Relaxed surfaces of Sr9N2O6 (P-31m)

Miller indices refer to the conventional cell with roughly a = 6.4 Å, c = 9.1 Å. A slab's termination, or an adsorbate's site, needn't be the most stable one. Unless it was free, the lattice is the bulk crystal's, which may come from another functional.

A (2-1-12) slab (8 N, 24 O and 36 Sr atoms), relaxed in r2SCAN:
68
Lattice="11.1575 0 0 0 11.1267 0 0 0 23.7247" pbc="T T F"
Sr 3.93 0 7.453
Sr 7.472 0 7.985
N 5.627 1.885 7.976
Sr 3.585 3.456 7.994
Sr 7.68 3.508 7.958
Sr 0.022 3.714 7.989
O 1.801 5.563 7.974
O 9.276 5.563 8.018
Sr 0.022 7.413 7.989
Sr 7.68 7.619 7.958
Sr 3.585 7.67 7.994
N 5.627 9.242 7.976
Sr 0.097 0 8.064
O 1.838 1.805 8.062
O 9.407 1.874 8.11
O 1.838 9.322 8.062
O 9.407 9.253 8.11
Sr 1.949 5.563 10.348
Sr 5.761 1.996 10.478
N 3.765 3.699 10.512
O 7.534 3.708 10.482
O 11.149 3.731 10.5
N 3.765 7.427 10.512
O 7.534 7.418 10.482
O 11.149 7.396 10.5
Sr 5.761 9.131 10.478
O 0.009 0 10.56
O 7.525 0 10.567
Sr 9.342 1.832 10.588
Sr 1.77 2.027 10.615
Sr 9.344 5.563 10.555
Sr 1.77 9.099 10.615
Sr 9.342 9.295 10.588
Sr 5.556 5.563 10.705
Sr 0.115 0 13.02
Sr 3.901 3.536 13.11
Sr 7.487 3.731 13.137
Sr 7.487 7.395 13.137
Sr 3.901 7.591 13.11
Sr 7.485 0 13.169
O 5.679 1.833 13.224
N 1.906 1.864 13.213
O 9.294 1.855 13.243
Sr 11.068 3.568 13.247
O 5.662 5.563 13.165
O 9.303 5.563 13.158
Sr 11.068 7.559 13.247
N 1.906 9.263 13.213
O 5.679 9.294 13.224
O 9.294 9.272 13.243
Sr 3.722 0 13.377
O 7.421 3.69 15.614
O 7.421 7.437 15.614
O 7.552 0 15.707
Sr 5.649 1.849 15.736
Sr 2.086 2.107 15.73
N 0.044 3.679 15.748
O 3.833 3.759 15.663
Sr 5.574 5.563 15.661
Sr 9.357 5.563 15.74
N 0.044 7.448 15.748
O 3.833 7.368 15.663
Sr 2.086 9.02 15.73
Sr 5.649 9.277 15.736
O 3.87 0 15.751
Sr 9.148 2.056 15.767
Sr 9.148 9.071 15.767
Sr 1.741 5.563 16.272

A (2-1-11) slab (8 N, 24 O and 36 Sr atoms), relaxed in r2SCAN with the first 25 atoms held:
68
Lattice="11.1575 0 0 5.6095 9.6448 0 0 0 27.2205" pbc="T T F"
Sr 14.28 5.864 11.582
Sr 12.248 9.396 11.582
O 4.306 0.351 12.006
O 2.468 3.545 12.006
O 11.776 6.774 11.986
Sr 1.88 1.081 12.521
Sr 11.188 4.296 12.521
Sr 9.339 7.511 12.521
O 10.612 1.812 13.037
O 6.901 8.263 13.037
O 8.751 5.034 13.057
Sr 8.279 2.412 13.461
Sr 6.248 5.944 13.461
Sr 15.556 8.948 13.759
N 7.459 0.012 14.036
N 3.76 6.442 14.036
Sr 12.43 7.15 14.313
Sr 4.971 0.51 14.611
Sr 2.94 4.041 14.611
O 2.468 1.42 15.016
O 11.764 4.642 15.035
O 9.927 7.836 15.035
Sr 11.188 2.157 15.551
Sr 9.339 5.372 15.551
Sr 7.49 8.587 15.551
Sr 0.136 0.078 7.566
Sr 13.89 7.99 8.076
N 9.101 0.664 8.21
N 5.149 7.534 8.21
Sr 6.827 1.493 8.592
Sr 4.723 5.151 8.592
O 4.303 2.475 9.049
O 13.547 5.651 9.141
O 11.696 8.87 9.141
Sr 13.024 3.234 9.537
Sr 9.343 9.632 9.537
Sr 11.153 6.415 9.617
O 1.265 0.728 9.815
O 10.665 4.014 10.177
O 8.832 7.201 10.177
Sr 9.946 1.683 10.34
Sr 6.455 7.752 10.34
Sr 8.135 4.679 10.662
N 7.462 2.157 11.002
N 5.616 5.366 11.002
Sr 4.994 2.873 11.29
O 8.727 2.953 16.112
O 6.94 6.059 16.112
O 16.192 9.314 16.127
Sr 8.124 0.574 16.515
Sr 4.581 6.734 16.515
Sr 6.256 3.599 16.751
N 5.645 1.012 17.315
N 3.713 4.371 17.315
Sr 3.059 1.76 17.518
Sr 12.342 4.793 17.548
Sr 10.348 8.259 17.548
O 11.758 2.517 17.913
O 10.053 5.783 17.942
O 8.087 8.898 17.913
Sr 9.443 3.314 18.505
Sr 7.612 6.497 18.505
Sr 16.664 9.586 18.554
O 8.834 1.038 18.872
O 5.338 7.115 18.872
O 6.892 3.965 19.045
Sr 6.675 1.53 19.507
Sr 4.679 5 19.507

A (11-20) slab (8 N, 24 O and 36 Sr atoms), relaxed in r2SCAN:
68
Lattice="9.1226 0 0 0 11.1267 0 0 0 29.1079" pbc="T T F"
Sr 7.267 1.99 7.878
Sr 7.267 9.136 7.878
O 6.018 0 8.694
Sr 1.277 0 8.884
O 5.961 3.521 8.955
O 5.961 7.606 8.955
N 8.909 1.733 9.629
N 8.909 9.393 9.629
Sr 4.716 5.563 9.764
Sr 4.498 1.902 9.902
Sr 4.498 9.225 9.902
O 2.924 0 10.693
Sr 7.391 0 10.747
Sr 7.526 3.562 10.901
Sr 7.526 7.564 10.901
O 3.236 3.766 10.959
O 3.236 7.36 10.959
Sr 1.573 2.137 11.611
Sr 1.573 8.989 11.611
O 5.98 1.829 11.905
O 6.095 5.563 11.866
O 5.98 9.298 11.905
Sr 1.694 5.563 11.991
N 0.019 3.686 12.915
N 0.019 7.44 12.915
Sr 4.486 0 12.991
Sr 4.59 3.722 12.989
Sr 4.59 7.404 12.989
Sr 7.583 5.563 13.823
O 3.051 1.824 13.967
O 3.051 9.303 13.967
O 3.103 5.563 14.064
Sr 7.512 2.047 14.174
Sr 7.512 9.08 14.174
Sr 1.61 3.516 14.934
Sr 1.61 7.61 14.934
O 6.02 0 15.044
O 6.071 3.74 15.141
O 6.071 7.387 15.141
Sr 1.54 0 15.285
Sr 4.532 1.841 16.119
Sr 4.637 5.563 16.117
Sr 4.532 9.286 16.119
N 9.104 1.877 16.193
N 9.104 9.25 16.193
Sr 7.429 0 17.117
O 3.028 0 17.242
O 3.142 3.735 17.203
O 3.142 7.392 17.203
Sr 7.55 3.426 17.497
Sr 7.55 7.701 17.497
O 5.886 1.797 18.149
O 5.886 9.33 18.149
Sr 1.597 2.001 18.207
Sr 1.597 9.126 18.207
Sr 1.732 5.563 18.361
O 6.199 5.563 18.415
Sr 4.625 3.662 19.205
Sr 4.625 7.465 19.205
Sr 4.407 0 19.344
N 0.213 3.83 19.479
N 0.213 7.297 19.479
O 3.161 2.043 20.153
Sr 7.846 5.563 20.224
O 3.161 9.084 20.153
O 3.105 5.563 20.414
Sr 1.856 3.573 21.23
Sr 1.856 7.554 21.23
